Relaxed structures: F-43m CdS(110) on P41212 SiO2(100)

3 cells of CdS(110) on 2 of SiO2(100), with [1-1-2] along [001]; the film is strained by −2.4% and −4.5% in the plane and +4.0% along its normal. The learned potential PET-MAD placed the film on the substrate, for up to three pairs of terminations. DFT then relaxed up to 6 Å on each side of the interface, with the rest of the substrate held and the rest of the film rigid, and the same atoms of each slab alone.

The interface (33 Cd, 64 O, 33 S and 32 Si atoms), relaxed in r2SCAN+rVV10:
162
Lattice="0 6.8552 0 -9.9073 0 0 0 0 56" pbc="T T F"
O -8.771 3.572 7.231
O -3.817 3.572 7.231
O -9.279 6.293 7.71
O -4.325 6.293 7.71
O -6.868 5.474 7.79
O -1.915 5.474 7.79
Si -8.415 4.84 7.994
Si -3.462 4.84 7.994
Si -5.82 6.593 8.036
Si -0.867 6.593 8.036
O -6.242 1.179 8.502
O -1.288 1.179 8.502
O -8.565 4.765 9.651
O -3.611 4.765 9.651
Si -6.471 1.758 10.027
Si -1.517 1.758 10.027
O -8.001 2.177 10.223
O -3.048 2.177 10.223
O -5.515 3.012 10.31
O -0.561 3.012 10.31
Si -8.929 3.47 10.533
Si -3.975 3.47 10.533
O -6.112 0.462 10.935
O -1.158 0.462 10.935
O -8.733 3.877 12.082
O -3.779 3.877 12.082
Si -5.918 0 12.478
Si -0.964 0 12.478
O -9.338 6.405 12.688
O -4.385 6.405 12.688
O -6.862 5.591 12.816
O -1.908 5.591 12.816
Si -8.395 5.141 13.026
Si -3.441 5.141 13.026
O -6.256 1.264 13.421
O -1.303 1.264 13.421
O -8.605 4.691 14.559
O -3.651 4.691 14.559
Si -6.466 1.714 14.955
Si -1.513 1.714 14.955
O -7.999 2.164 15.165
O -3.046 2.164 15.165
O -5.523 2.978 15.293
O -0.569 2.978 15.293
Si -8.943 3.428 15.503
Si -3.989 3.428 15.503
O -6.128 0.45 15.898
O -1.174 0.45 15.898
O -8.733 3.877 17.036
O -3.779 3.877 17.036
Si -5.918 0 17.432
Si -0.964 0 17.432
O -9.338 6.405 17.642
O -4.385 6.405 17.642
O -6.862 5.591 17.77
O -1.908 5.591 17.77
Si -8.395 5.141 17.98
Si -3.441 5.141 17.98
O -6.256 1.264 18.375
O -1.303 1.264 18.375
O -8.605 4.691 19.513
O -3.651 4.691 19.513
Si -6.466 1.714 19.908
Si -1.513 1.714 19.908
O -7.999 2.164 20.118
O -3.046 2.164 20.118
O -5.523 2.978 20.246
O -0.569 2.978 20.246
Si -8.943 3.428 20.457
Si -3.989 3.428 20.457
O -1.214 0.42 20.835
O -5.987 0.556 20.907
O -8.84 3.81 22.021
O -3.702 3.883 21.977
O -6.831 5.347 22.101
Si -5.945 6.67 22.328
Si -0.933 0.031 22.379
O -9.311 6.376 22.488
Si -8.299 5.149 22.74
O -4.435 6.303 22.755
O -1.912 5.681 22.858
Si -3.403 5.086 23.004
O -1.175 1.382 23.24
O -6.667 0.624 23.524
O -8.061 4.947 24.33
O -4.835 2.069 24.483
O -3.623 4.442 24.49
Si -0.849 1.884 24.753
O -0.062 3.32 24.759
Si -6.265 1.372 24.903
O -7.36 2.547 25.133
Si -3.774 3.008 25.226
Si -8.477 3.681 25.237
O -2.323 2.299 25.417
O -9.881 0.877 25.559
O -6.151 0.488 26.233
Cd -5.887 5.395 27.05
S -2.387 6.304 27.139
S -4.527 3.275 27.225
S -8.333 4.456 27.234
Cd -9.791 6.517 27.251
Cd -2.377 1.735 27.85
Cd -6.006 1.463 28.519
S -8.476 0.975 29.048
Cd -9.174 3.313 29.426
S -5.311 6.037 29.434
Cd -2.858 5.588 29.465
S -1.753 3.332 29.552
S -5.356 2.262 31.191
Cd -9.207 0.166 31.333
S -8.492 4.612 31.414
Cd -5.988 4.655 31.417
S -1.828 6.837 31.406
Cd -2.896 2.252 31.563
S -8.508 1.174 33.527
Cd -5.998 1.274 33.528
S -1.903 3.459 33.527
Cd -9.301 3.559 33.528
S -5.205 5.744 33.527
Cd -2.696 5.845 33.528
S -1.903 0.032 35.682
Cd -9.301 0.132 35.683
S -5.205 2.317 35.682
Cd -2.696 2.417 35.683
S -8.508 4.602 35.682
Cd -5.998 4.702 35.683
S -8.508 1.174 37.837
Cd -5.998 1.274 37.838
S -1.903 3.459 37.837
Cd -9.301 3.559 37.838
S -5.205 5.744 37.837
Cd -2.696 5.845 37.838
S -1.903 0.032 39.993
Cd -9.301 0.132 39.993
S -5.205 2.317 39.993
Cd -2.696 2.417 39.993
S -8.508 4.602 39.993
Cd -5.998 4.702 39.993
S -8.508 1.174 42.148
Cd -5.998 1.274 42.148
S -1.903 3.459 42.148
Cd -9.301 3.559 42.148
S -5.205 5.744 42.148
Cd -2.696 5.845 42.148
Cd -9.34 0.097 44.245
Cd -2.735 2.382 44.245
Cd -6.037 4.667 44.245
S -5.243 2.282 44.338
S -8.545 4.568 44.338
S -1.94 6.853 44.338
S -8.505 1.168 46.369
S -1.9 3.453 46.369
S -5.203 5.738 46.369
Cd -5.993 1.26 46.568
Cd -9.295 3.545 46.568
Cd -2.691 5.83 46.568
Cd -2.974 2.075 48.104
Cd -6.276 4.36 48.104
Cd -9.579 6.645 48.104
S -5.315 2.212 48.78
S -8.617 4.497 48.78
S -2.012 6.782 48.78

The strained slab of F-43m CdS(110) alone (33 Cd and 33 S atoms), relaxed in r2SCAN+rVV10:
66
Lattice="0 6.8552 0 -9.9073 0 0 0 0 35.84" pbc="T T F"
S -5.316 2.216 6.979
S -8.619 4.5 6.978
S -2.013 6.785 6.978
Cd -2.975 2.077 7.654
Cd -6.278 4.362 7.654
Cd -9.58 6.647 7.653
Cd -6.001 1.271 9.191
Cd -9.304 3.556 9.19
Cd -2.699 5.841 9.191
S -8.512 1.178 9.387
S -1.908 3.462 9.387
S -5.21 5.747 9.387
S -1.937 -0.001 11.422
S -5.24 2.285 11.422
S -8.542 4.57 11.422
Cd -9.336 0.098 11.509
Cd -2.731 2.383 11.51
Cd -6.034 4.668 11.51
S -8.505 1.174 13.61
Cd -5.996 1.274 13.61
S -1.9 3.459 13.61
Cd -9.298 3.559 13.61
S -5.202 5.744 13.61
Cd -2.693 5.845 13.61
S -1.9 0.032 15.765
Cd -9.298 0.132 15.765
S -5.202 2.317 15.765
Cd -2.693 2.417 15.765
S -8.505 4.602 15.765
Cd -5.996 4.702 15.765
S -8.505 1.174 17.92
Cd -5.996 1.274 17.92
S -1.9 3.459 17.92
Cd -9.298 3.559 17.92
S -5.202 5.744 17.92
Cd -2.693 5.845 17.92
S -1.9 0.032 20.075
Cd -9.298 0.132 20.075
S -5.202 2.317 20.075
Cd -2.693 2.417 20.075
S -8.505 4.602 20.075
Cd -5.996 4.702 20.075
S -8.505 1.174 22.23
Cd -5.996 1.274 22.23
S -1.9 3.459 22.23
Cd -9.298 3.559 22.23
S -5.202 5.744 22.23
Cd -2.693 5.845 22.23
Cd -9.337 0.097 24.327
Cd -2.732 2.382 24.327
Cd -6.034 4.667 24.327
S -5.24 2.282 24.42
S -8.542 4.567 24.42
S -1.937 6.853 24.42
S -8.502 1.167 26.452
S -1.897 3.453 26.452
S -5.2 5.738 26.452
Cd -5.99 1.26 26.65
Cd -9.293 3.545 26.65
Cd -2.688 5.83 26.65
Cd -2.971 2.075 28.186
Cd -6.274 4.36 28.186
Cd -9.576 6.645 28.186
S -5.312 2.211 28.862
S -8.614 4.497 28.862
S -2.01 6.782 28.862

The interface (33 Cd, 64 O, 33 S and 32 Si atoms), relaxed in r2SCAN+rVV10:
162
Lattice="0 6.8552 0 -9.9073 0 0 0 0 57.6" pbc="T T F"
O -6.232 0.324 7.106
O -1.278 0.324 7.106
Si -5.951 0.175 8.583
Si -0.997 0.175 8.583
O -9.335 6.581 9.053
O -4.381 6.581 9.053
O -6.78 5.717 9.365
O -1.826 5.717 9.365
O -6.258 1.395 9.653
O -1.304 1.395 9.653
Si -8.303 5.606 9.658
Si -3.35 5.606 9.658
O -8.747 4.533 10.706
O -3.793 4.533 10.706
Si -6.527 1.703 11.191
Si -1.573 1.703 11.191
O -8.092 2.079 11.426
O -3.138 2.079 11.426
O -5.633 2.967 11.671
O -0.68 2.967 11.671
Si -9.031 3.332 11.782
Si -4.078 3.332 11.782
O -6.164 0.414 12.105
O -1.21 0.414 12.105
O -8.733 3.877 13.256
O -3.779 3.877 13.256
Si -5.918 0 13.651
Si -0.964 0 13.651
O -9.338 6.405 13.861
O -4.385 6.405 13.861
O -6.862 5.591 13.989
O -1.908 5.591 13.989
Si -8.395 5.141 14.2
Si -3.441 5.141 14.2
O -6.256 1.264 14.595
O -1.303 1.264 14.595
O -8.605 4.691 15.733
O -3.651 4.691 15.733
Si -6.466 1.714 16.128
Si -1.513 1.714 16.128
O -7.999 2.164 16.338
O -3.046 2.164 16.338
O -5.523 2.978 16.466
O -0.569 2.978 16.466
Si -8.943 3.428 16.676
Si -3.989 3.428 16.676
O -6.128 0.45 17.072
O -1.174 0.45 17.072
O -8.733 3.877 18.21
O -3.779 3.877 18.21
Si -5.918 0 18.605
Si -0.964 0 18.605
O -9.338 6.405 18.815
O -4.385 6.405 18.815
O -6.862 5.591 18.943
O -1.908 5.591 18.943
Si -8.395 5.141 19.153
Si -3.441 5.141 19.153
O -6.256 1.264 19.549
O -1.303 1.264 19.549
O -8.605 4.691 20.686
O -3.651 4.691 20.686
Si -6.466 1.714 21.082
Si -1.513 1.714 21.082
O -7.999 2.164 21.292
O -3.046 2.164 21.292
O -5.523 2.978 21.42
O -0.569 2.978 21.42
Si -8.943 3.428 21.63
Si -3.989 3.428 21.63
O -1.162 0.434 21.994
O -6.112 0.526 22.112
O -8.755 3.848 23.172
O -3.748 3.879 23.157
Si -0.9 6.854 23.524
Si -5.87 6.793 23.593
O -6.779 5.467 23.733
O -9.252 6.424 23.667
O -4.313 6.41 23.747
O -1.831 5.58 23.874
Si -8.33 5.149 24.017
Si -3.369 5.139 24.092
O -1.216 1.277 24.454
O -6.301 0.965 24.764
O -3.591 4.697 25.62
O -8.5 4.783 25.579
Si -1.435 1.695 26.011
Si -6.455 1.704 26.189
O -2.983 2.151 26.177
O -5.467 2.965 26.211
O -7.987 2.254 26.3
O -0.55 3.053 26.267
Si -3.939 3.412 26.546
Si -8.944 3.55 26.486
S -1.013 0.089 27.278
S -6.287 0.468 27.933
O -8.8 4.171 28.012
O -3.826 3.838 28.079
Cd -8.777 0.505 28.462
Cd -4.399 5.792 29.023
S -9.489 3.189 29.196
Cd -2.036 4.027 29.342
Cd -2.162 6.577 30.571
S -6.035 4.709 30.84
S -9.494 6.805 30.865
S -2.708 2.18 30.985
Cd -5.134 2.455 31.218
Cd -8.508 4.529 31.165
Cd -8.677 0.951 33.028
S -6.143 1.124 33.066
Cd -2.009 3.349 33.126
Cd -5.224 5.616 33.105
S -2.733 5.741 33.071
S -9.399 3.351 33.16
Cd -5.3 2.164 35.244
S -2.791 2.264 35.244
Cd -8.602 4.449 35.244
S -6.093 4.549 35.244
Cd -1.997 6.734 35.244
S -9.396 6.834 35.244
Cd -8.602 1.021 37.399
S -6.093 1.121 37.399
Cd -1.997 3.306 37.399
S -9.396 3.406 37.399
Cd -5.3 5.591 37.399
S -2.791 5.691 37.399
Cd -5.3 2.164 39.554
S -2.791 2.264 39.554
Cd -8.602 4.449 39.554
S -6.093 4.549 39.554
Cd -1.997 6.734 39.554
S -9.396 6.834 39.554
Cd -8.602 1.021 41.71
S -6.093 1.121 41.709
Cd -1.997 3.306 41.71
S -9.396 3.406 41.709
Cd -5.3 5.591 41.71
S -2.791 5.691 41.709
Cd -5.3 2.164 43.865
S -2.791 2.264 43.864
Cd -8.602 4.449 43.865
S -6.093 4.549 43.864
Cd -1.997 6.734 43.865
S -9.396 6.834 43.864
Cd -8.563 1.056 45.962
Cd -1.959 3.341 45.962
Cd -5.261 5.626 45.962
S -6.056 1.156 46.054
S -9.358 3.441 46.054
S -2.753 5.726 46.054
S -2.793 2.271 48.086
S -6.096 4.556 48.086
S -9.398 6.841 48.086
Cd -5.305 2.178 48.285
Cd -8.608 4.463 48.285
Cd -2.003 6.748 48.285
Cd -8.324 1.363 49.821
Cd -1.72 3.648 49.821
Cd -5.022 5.933 49.821
S -5.984 1.226 50.496
S -9.286 3.512 50.496
S -2.681 5.797 50.496
